Relaxed structures: Pnma NdGaO3(100) on Pnma GdAlO3(001)

1 cell of NdGaO3(100) on 1 of GdAlO3(001), with [001] along [100]; the film is strained by −2.7% and −4.0% in the plane and +3.2% along its normal. The learned potential PET-MAD placed the film on the substrate, for up to three pairs of terminations. DFT then relaxed up to 6 Å on each side of the interface, with the rest of the substrate held and the rest of the film rigid, and the same atoms of each slab alone.

The interface (14 Al, 14 Ga, 14 Gd, 14 Nd and 84 O atoms), relaxed in r2SCAN+rVV10:
140
Lattice="5.2782 0 0 0 7.4027 0 0 0 50.4" pbc="T T F"
O 1.695 0.127 6.557
O 1.694 3.576 6.556
O 5.275 5.552 7.099
Gd 2.723 1.854 7.391
Gd 2.411 5.554 7.357
Al 0.14 3.751 7.526
Al 0.14 7.353 7.527
O 5.061 1.851 7.602
O 3.755 3.978 8.486
O 3.757 7.125 8.488
O 1.065 3.982 9.074
O 1.066 7.119 9.073
O 2.49 1.85 9.605
Al 2.64 0.002 10.033
Al 2.64 3.698 10.033
Gd 4.994 5.552 9.966
Gd 0.226 1.851 10.101
O 2.766 5.551 10.458
O 4.163 0.331 11.123
O 4.163 3.369 11.123
O 1.548 0.32 11.566
O 1.548 3.381 11.566
O 0.082 5.552 12.231
Al 0 0 12.628
Gd 2.854 1.851 12.578
Al 0 3.701 12.628
Gd 2.424 5.552 12.677
O 5.196 1.851 13.024
O 3.769 4.001 13.746
O 3.769 7.103 13.746
O 1.13 4.001 14.117
O 1.13 7.103 14.117
O 2.557 1.851 14.838
Al 2.639 0 15.235
Al 2.639 3.701 15.235
Gd 5.063 5.552 15.185
Gd 0.215 1.851 15.284
O 2.721 5.552 15.632
O 4.148 0.3 16.353
O 4.148 3.401 16.353
O 1.509 0.3 16.724
O 1.509 3.401 16.724
O 0.082 5.552 17.445
Al 0 0 17.842
Gd 2.854 1.851 17.792
Al 0 3.701 17.842
Gd 2.424 5.552 17.892
O 5.196 1.851 18.239
O 3.769 4.002 18.961
O 3.769 7.102 18.961
O 1.129 4.001 19.331
O 1.129 7.103 19.331
O 2.561 1.851 20.051
Gd 5.064 5.552 20.41
Al 2.637 0.002 20.45
Gd 0.212 1.851 20.503
Al 2.637 3.7 20.45
O 2.718 5.552 20.853
O 4.141 0.289 21.571
O 4.141 3.413 21.572
O 1.505 0.311 21.935
O 1.505 3.391 21.935
O 0.117 5.552 22.675
Gd 2.836 1.851 23.031
Al 5.275 0.014 23.053
Al 5.275 3.688 23.053
Gd 2.438 5.553 23.118
O 5.156 1.851 23.444
O 3.799 4.034 24.187
O 3.8 7.071 24.187
O 1.117 3.902 24.533
O 1.116 7.203 24.533
O 2.744 1.851 25.337
Ga 2.622 0.015 25.742
Ga 2.622 3.687 25.742
Nd 5.151 5.553 25.717
Nd 0.077 1.851 25.846
O 2.468 5.552 26.06
O 4.13 0.011 26.969
O 4.129 3.692 26.968
O 1.485 0.352 27.332
O 1.486 3.35 27.332
O 0.306 5.553 28.434
Nd 2.653 5.552 28.378
Ga 0.003 0.049 28.56
Ga 0.004 3.654 28.56
Nd 2.624 1.851 28.811
O 4.932 1.851 28.766
O 3.784 4.039 29.756
O 3.783 7.067 29.755
O 1.151 0.223 30.191
O 1.153 3.48 30.19
Nd 5.269 5.552 31.089
O 3.067 1.851 31.257
Ga 2.698 0.001 31.371
Ga 2.698 3.702 31.372
O 2.329 5.553 31.488
Nd 0.128 1.851 31.654
O 4.242 3.927 32.552
O 4.243 7.179 32.553
O 1.605 0.224 33.03
O 1.603 3.479 33.028
Nd 2.766 5.552 33.928
O 4.967 1.851 34.094
Ga 0.058 0.001 34.209
Ga 0.059 3.702 34.211
O 0.427 5.553 34.326
Nd 2.629 1.851 34.493
O 3.791 3.925 35.391
O 3.791 7.181 35.392
O 1.151 0.223 35.868
O 1.153 3.48 35.867
Nd 5.269 5.552 36.766
O 3.067 1.851 36.934
Ga 2.698 0.001 37.049
Ga 2.698 3.702 37.049
O 2.329 5.553 37.165
Nd 0.128 1.851 37.331
O 4.242 3.927 38.23
O 4.243 7.179 38.23
O 1.599 0.267 38.706
O 1.598 3.435 38.705
Nd 2.774 5.552 39.618
Ga 0.09 0.005 39.941
O 5.018 1.852 39.857
Ga 0.09 3.699 39.941
O 0.398 5.553 39.995
Nd 2.616 1.851 40.208
O 3.808 3.923 41.084
O 3.808 7.18 41.084
O 1.228 0.258 41.616
O 1.229 3.445 41.617
Nd 0.057 5.553 42.586
Ga 2.886 3.75 42.749
Ga 2.887 7.356 42.751
O 2.356 5.553 43.049
O 2.721 1.851 43.11
Nd 0.194 1.853 43.277
O 4.449 3.795 43.813
O 4.453 7.309 43.813

The strained slab of Pnma NdGaO3(100) alone (14 Ga, 14 Nd and 42 O atoms), relaxed in r2SCAN+rVV10:
70
Lattice="5.2782 0 0 0 7.4027 0 0 0 33.6" pbc="T T F"
O 0.945 0.11 7.309
O 0.945 3.596 7.309
Nd 5.223 5.554 7.822
O 3.122 1.853 8.002
O 2.684 5.554 8
Ga 2.535 0.073 8.305
Ga 2.535 3.633 8.304
Nd 0.079 1.853 8.552
O 4.205 3.989 9.431
O 4.204 7.119 9.431
O 1.636 0.275 9.991
O 1.636 3.431 9.991
Nd 2.815 5.554 10.763
O 4.948 1.853 11.031
Ga 0.05 3.714 11.103
Ga 0.05 7.394 11.103
O 0.466 5.554 11.188
Nd 2.631 1.853 11.47
O 3.801 4.01 12.302
O 3.8 7.098 12.301
O 1.155 0.224 12.782
O 1.158 3.482 12.782
Nd 5.274 5.554 13.681
O 3.072 1.853 13.848
Ga 2.703 0.002 13.963
Ga 2.703 3.703 13.964
O 2.334 5.555 14.08
Nd 0.133 1.853 14.246
O 4.247 3.928 15.144
O 4.248 7.18 15.145
O 1.61 0.226 15.622
O 1.608 3.48 15.62
Nd 2.771 5.554 16.52
O 4.972 1.853 16.686
Ga 0.063 0.002 16.801
Ga 0.064 3.703 16.802
O 0.432 5.554 16.918
Nd 2.634 1.853 17.085
O 3.796 3.926 17.983
O 3.796 7.182 17.984
O 1.155 0.224 18.459
O 1.158 3.482 18.459
Nd 5.274 5.554 19.358
O 3.072 1.853 19.526
Ga 2.703 0.002 19.64
Ga 2.703 3.703 19.641
O 2.334 5.555 19.757
Nd 0.133 1.853 19.923
O 4.247 3.928 20.821
O 4.248 7.18 20.822
O 1.604 0.268 21.297
O 1.603 3.437 21.297
Nd 2.779 5.554 22.21
O 5.023 1.853 22.449
Ga 0.095 0.006 22.533
Ga 0.095 3.7 22.533
O 0.403 5.554 22.587
Nd 2.622 1.852 22.8
O 3.813 3.925 23.676
O 3.813 7.181 23.676
O 1.233 0.259 24.207
O 1.234 3.447 24.209
Nd 0.062 5.555 25.177
Ga 2.891 3.751 25.341
Ga 2.892 7.357 25.343
O 2.361 5.555 25.64
O 2.726 1.853 25.701
Nd 0.199 1.854 25.868
O 4.454 3.797 26.404
O 4.458 7.311 26.405

The interface (14 Al, 14 Ga, 14 Gd, 14 Nd and 84 O atoms), relaxed in r2SCAN+rVV10:
140
Lattice="5.2782 0 0 0 7.4027 0 0 0 51.2" pbc="T T F"
O 3.378 0.113 6.859
O 1.691 3.63 6.93
O 0.135 5.649 7.448
Gd 2.731 1.985 7.827
Gd 2.456 5.678 7.767
Al 0.186 3.82 7.92
Al 4.938 7.352 7.888
O 5.171 1.842 8.053
O 3.771 4.01 8.807
O 3.861 6.978 9.243
O 1.198 7.168 9.234
O 1.074 3.962 9.5
O 2.558 1.867 10.055
Gd 5.085 5.562 10.449
Gd 0.225 1.841 10.497
Al 2.645 3.71 10.49
Al 2.641 7.399 10.498
O 2.719 5.529 10.94
O 4.194 3.397 11.537
O 4.126 0.362 11.649
O 1.488 0.312 11.941
O 1.554 3.372 12.018
O 0.082 5.552 12.686
Gd 2.854 1.851 13.033
Al 0 0 13.083
Al 0 3.701 13.083
Gd 2.424 5.552 13.133
O 5.196 1.851 13.48
O 3.769 4.001 14.201
O 3.769 7.103 14.201
O 1.13 4.001 14.572
O 1.13 7.103 14.572
O 2.557 1.851 15.293
Gd 5.063 5.552 15.64
Al 2.639 0 15.69
Gd 0.215 1.851 15.74
Al 2.639 3.701 15.69
O 2.721 5.552 16.087
O 4.148 0.3 16.808
O 4.148 3.401 16.808
O 1.509 0.3 17.179
O 1.509 3.401 17.179
O 0.082 5.552 17.9
Gd 2.854 1.851 18.248
Al 0 0 18.297
Al 0 3.701 18.297
Gd 2.424 5.552 18.347
O 5.196 1.851 18.694
O 3.769 4.002 19.417
O 3.769 7.102 19.417
O 1.129 4.001 19.787
O 1.129 7.103 19.786
O 2.56 1.851 20.507
Al 2.637 0.002 20.905
Al 2.637 3.7 20.906
Gd 5.063 5.552 20.864
Gd 0.212 1.851 20.958
O 2.718 5.553 21.308
O 4.14 0.289 22.026
O 4.141 3.413 22.027
O 1.505 0.311 22.389
O 1.505 3.391 22.39
O 0.117 5.553 23.13
Al 5.274 0.014 23.507
Gd 2.836 1.851 23.486
Al 5.274 3.688 23.508
Gd 2.438 5.553 23.573
O 5.156 1.851 23.899
O 3.799 4.034 24.642
O 3.799 7.072 24.642
O 1.116 3.901 24.989
O 1.116 7.204 24.988
O 2.745 1.851 25.792
Ga 2.621 0.015 26.197
Ga 2.621 3.687 26.197
Nd 5.15 5.553 26.171
Nd 0.076 1.852 26.3
O 2.467 5.553 26.514
O 4.129 0.011 27.424
O 4.129 3.693 27.423
O 1.485 0.353 27.787
O 1.486 3.351 27.787
Nd 2.652 5.554 28.832
O 0.305 5.553 28.889
Ga 0.003 0.05 29.014
Ga 0.003 3.654 29.014
O 4.931 1.852 29.219
Nd 2.623 1.852 29.265
O 3.782 4.039 30.209
O 3.783 7.067 30.21
O 1.152 0.223 30.644
O 1.15 3.481 30.645
Nd 5.268 5.554 31.543
O 3.066 1.852 31.711
Ga 2.697 0.001 31.826
Ga 2.697 3.702 31.826
O 2.328 5.553 31.942
Nd 0.127 1.852 32.108
O 4.242 3.927 33.007
O 4.241 7.179 33.007
O 1.603 0.225 33.482
O 1.604 3.479 33.484
Nd 2.765 5.554 34.382
O 4.966 1.852 34.548
Ga 0.058 0.002 34.665
Ga 0.057 3.703 34.663
O 0.426 5.554 34.78
Nd 2.628 1.852 34.947
O 3.79 3.925 35.846
O 3.791 7.181 35.845
O 1.152 0.223 36.321
O 1.15 3.481 36.322
Nd 5.268 5.554 37.22
O 3.066 1.852 37.388
Ga 2.697 0.001 37.503
Ga 2.697 3.702 37.503
O 2.328 5.553 37.619
Nd 0.127 1.852 37.786
O 4.242 3.927 38.685
O 4.241 7.179 38.684
O 1.58 0.274 39.066
O 1.617 3.443 39.161
Nd 2.758 5.597 40.185
Ga 0.09 3.711 40.331
Ga 0.091 7.362 40.337
O 5.095 1.84 40.374
O 0.375 5.527 40.387
Nd 2.684 1.834 40.572
O 3.854 3.874 41.514
O 1.462 0.093 41.666
O 4.034 7.224 41.807
O 1.304 3.536 42.067
Nd 0.058 5.501 43.134
Nd 0.024 1.77 43.206
Ga 2.914 3.695 43.198
Ga 2.433 7.34 43.269
O 2.83 1.764 43.357
O 2.641 5.525 43.5
O 4.502 3.681 44.23
O 0.826 7.381 44.309

The strained slab of Pnma NdGaO3(100) alone (14 Ga, 14 Nd and 42 O atoms), relaxed in r2SCAN+rVV10:
70
Lattice="5.2782 0 0 0 7.4027 0 0 0 33.6" pbc="T T F"
O 4.647 0.047 7.253
O 0.912 3.725 7.344
O 2.855 1.903 8.088
Ga 3.019 0.08 8.228
O 2.526 5.679 8.208
Ga 2.505 3.724 8.318
Nd 0.143 5.669 8.36
Nd 0.078 1.934 8.457
O 4.129 3.953 9.417
O 1.383 0.247 9.732
O 3.958 7.251 9.837
O 1.591 3.495 10.026
Nd 2.733 5.565 10.894
O 4.953 1.894 11.07
O 0.379 5.571 11.123
Ga 0.028 0.048 11.161
Ga 0.041 3.706 11.16
Nd 2.633 1.803 11.344
O 3.786 4.003 12.308
O 3.82 7.095 12.408
O 1.157 0.225 12.779
O 1.155 3.483 12.78
Nd 5.273 5.556 13.678
O 3.071 1.855 13.846
Ga 2.702 0.004 13.961
Ga 2.702 3.705 13.961
O 2.333 5.555 14.077
Nd 0.132 1.855 14.243
O 4.248 3.93 15.142
O 4.246 7.182 15.142
O 1.608 0.227 15.617
O 1.609 3.481 15.619
Nd 2.771 5.556 16.517
O 4.972 1.855 16.683
Ga 0.063 0.004 16.8
Ga 0.062 3.705 16.798
O 0.432 5.556 16.915
Nd 2.633 1.855 17.082
O 3.795 3.928 17.981
O 3.796 7.184 17.98
O 1.157 0.225 18.456
O 1.155 3.483 18.457
Nd 5.273 5.556 19.355
O 3.071 1.855 19.523
Ga 2.702 0.004 19.638
Ga 2.702 3.705 19.638
O 2.333 5.555 19.754
Nd 0.132 1.855 19.921
O 4.248 3.93 20.82
O 4.246 7.182 20.819
O 1.586 0.276 21.201
O 1.623 3.445 21.296
Nd 2.763 5.6 22.32
O 5.101 1.843 22.509
Ga 0.095 3.713 22.466
O 0.38 5.529 22.522
Ga 0.096 7.365 22.472
Nd 2.689 1.836 22.707
O 3.859 3.876 23.649
O 1.468 0.095 23.801
O 4.039 7.227 23.942
O 1.31 3.538 24.202
Nd 0.029 1.773 25.341
Ga 2.919 3.697 25.333
Nd 0.063 5.503 25.269
Ga 2.438 7.342 25.404
O 2.835 1.766 25.492
O 2.646 5.527 25.634
O 4.507 3.684 26.365
O 0.831 7.383 26.444

The interface (14 Al, 14 Ga, 14 Gd, 14 Nd and 84 O atoms), relaxed in r2SCAN+rVV10:
140
Lattice="5.2782 0 0 0 7.4027 0 0 0 50.4" pbc="T T F"
O 1.695 0.127 6.531
O 1.694 3.576 6.53
O 5.275 5.552 7.073
Gd 2.411 5.554 7.331
Gd 2.723 1.854 7.365
Al 0.14 3.751 7.5
Al 0.14 7.353 7.501
O 5.061 1.851 7.576
O 3.755 3.978 8.46
O 3.757 7.125 8.462
O 1.065 3.982 9.048
O 1.066 7.119 9.047
O 2.49 1.85 9.579
Gd 4.994 5.552 9.94
Al 2.64 0.002 10.007
Al 2.64 3.698 10.007
Gd 0.226 1.851 10.075
O 2.766 5.551 10.432
O 4.163 0.331 11.097
O 4.163 3.369 11.097
O 1.548 0.32 11.54
O 1.548 3.381 11.54
O 0.082 5.552 12.205
Al 0 0 12.602
Gd 2.854 1.851 12.552
Al 0 3.701 12.602
Gd 2.424 5.552 12.651
O 5.196 1.851 12.999
O 3.769 4.001 13.72
O 3.769 7.103 13.72
O 1.13 4.001 14.091
O 1.13 7.103 14.091
O 2.557 1.851 14.812
Al 2.639 0 15.209
Al 2.639 3.701 15.209
Gd 5.063 5.552 15.159
Gd 0.215 1.851 15.259
O 2.721 5.552 15.606
O 4.148 0.3 16.327
O 4.148 3.401 16.327
O 1.509 0.3 16.698
O 1.509 3.401 16.698
O 0.082 5.552 17.419
Al 0 0 17.816
Gd 2.854 1.851 17.766
Al 0 3.701 17.816
Gd 2.424 5.552 17.866
O 5.196 1.851 18.213
O 3.768 4 18.933
O 3.768 7.104 18.933
O 1.131 3.998 19.306
O 1.131 7.106 19.306
O 2.557 1.851 20.032
Al 2.64 0.001 20.426
Al 2.64 3.7 20.426
Gd 5.058 5.552 20.359
Gd 0.218 1.851 20.483
O 2.719 5.552 20.821
O 4.146 0.3 21.541
O 4.146 3.402 21.541
O 1.521 0.296 21.923
O 1.521 3.406 21.923
O 0.078 5.552 22.602
Gd 2.851 1.851 23.005
Al 0.003 3.722 23.023
Al 0.003 7.383 23.023
Gd 2.447 5.552 23.084
O 5.213 1.851 23.393
O 3.788 3.946 24.15
O 3.788 7.158 24.15
O 1.11 4.04 24.516
O 1.11 7.065 24.515
O 2.467 1.851 25.38
Nd 0.073 1.851 25.713
Ga 2.618 3.753 25.701
Ga 2.618 7.351 25.702
Nd 5.186 5.553 25.903
O 2.836 5.552 26.163
O 4.056 0.346 26.956
O 4.055 3.356 26.956
O 1.382 3.744 27.275
O 1.381 7.361 27.275
Nd 2.631 1.851 28.289
O 4.897 5.553 28.367
Ga 5.186 0.008 28.554
Ga 5.186 3.694 28.553
O 0.265 1.851 28.701
Nd 2.487 5.553 28.702
O 3.643 0.245 29.713
O 3.642 3.457 29.713
O 1.019 3.924 30.172
O 1.021 7.182 30.171
Nd 5.137 1.851 31.07
O 2.935 5.553 31.238
Ga 2.566 0 31.353
Ga 2.567 3.702 31.353
O 2.197 1.852 31.469
Nd 5.274 5.553 31.636
O 4.11 0.225 32.534
O 4.112 3.477 32.535
O 1.473 3.926 33.011
O 1.472 7.18 33.009
Nd 2.635 1.851 33.91
O 4.836 5.552 34.075
Ga 5.205 0 34.192
Ga 5.205 3.702 34.19
O 0.296 1.851 34.308
Nd 2.497 5.553 34.474
O 3.66 0.223 35.372
O 3.66 3.479 35.373
O 1.019 3.924 35.849
O 1.021 7.182 35.848
Nd 5.137 1.851 36.747
O 2.935 5.553 36.915
Ga 2.566 0 37.03
Ga 2.567 3.702 37.03
O 2.197 1.852 37.147
Nd 5.274 5.553 37.313
O 4.11 0.225 38.211
O 4.112 3.477 38.212
O 1.45 7.131 38.593
O 1.487 3.962 38.688
Nd 2.627 1.807 39.712
Ga 5.238 0.042 39.864
O 0.244 1.878 39.914
Ga 5.237 3.694 39.858
O 4.965 5.564 39.901
Nd 2.553 5.571 40.099
O 3.723 3.531 41.042
O 1.332 7.312 41.193
O 3.903 0.18 41.334
O 1.174 3.868 41.594
Nd 5.206 1.904 42.662
Ga 2.783 3.71 42.726
Nd 5.171 5.634 42.734
Ga 2.302 0.065 42.796
O 2.699 5.641 42.884
O 2.51 1.88 43.027
O 0.696 0.024 43.836
O 4.371 3.723 43.757
